Computed properties of NaCdGaTe3 (Cm)

This crystal was derived from AgCdGaTe3 (Cm; itself a constructed crystal) by replacing Ag by Au, then replacing Au by Na.

PBEsol: plane-wave DFT (our DFT code), gave the structure
HSE06: hybrid DFT (VASP), at the PBEsol geometry
MACE-MPA-0: machine-learned potential, relaxed for itself
r2SCAN: meta-GGA DFT (our DFT code), relaxed for itself

Computing times, on virtual CPUs of a shared AMD EPYC server
Method | k-points | One run
PBEsol (our DFT code) | 6×6×5 | 65 s on 1 CPU
r2SCAN (our DFT code) | 6×6×5 | 59 s on 1 CPU
TPSSh (VASP) | 4×4×3 | not given
HSE06 (VASP) | 4×4×3 | not given
MACE-MPA-0 | n/a | under 1 s on 1 CPU
One run is the wall time to compute the 6-atom cell from scratch, at fixed geometry with those k-points, plus any analysis of its bands, orbitals and charges, which differs between methods.

Spin-orbit coupling is left out of the properties listed below, though the crystal holds Te.

Band gap (eV): PBEsol gives 0.44, HSE06 gives 1.30, r2SCAN gives 0.83
Formation energy (eV/atom): PBEsol gives −0.441, MACE-MPA-0 gives −0.546, r2SCAN gives −0.626
Volume per atom (Å³): PBEsol gives 34.28, MACE-MPA-0 gives 36.18, r2SCAN gives 34.98
Harmonic-mean electron mass (m_e): PBEsol gives 0.131, r2SCAN gives 0.178
Harmonic-mean hole mass (m_e): PBEsol gives 0.86, r2SCAN gives 0.91
Highest TO phonon at Γ (cm⁻¹): PBEsol gives 218, MACE-MPA-0 gives 195, r2SCAN gives 219

In PBEsol the gap is indirect; the valence edge is mainly Te p; the conduction edge is mainly Te p, Ga s and Te s.

At 0 K, PBEsol finds it unstable against strain.

The crystal is monoclinic, Cm (No. 8), with a = 15.237 Å, b = 4.417 Å, c = 6.806 Å, β = 116.1°. Its sites are Ga 2a (0.3382, 0, 0.313); Na 2a (0.9983, 0, 0.989); Cd 2a (0.6749, 0, 0.669); Te 2a (0.8265, 0, 0.532), 2a (0.5009, 0, 0.288), 2a (0.1859, 0, 0.931). Na has 4 Te at 2.99 to 3.06 Å; Cd has 4 Te at 2.78 to 2.85 Å; Ga has 4 Te at 2.56 to 2.71 Å.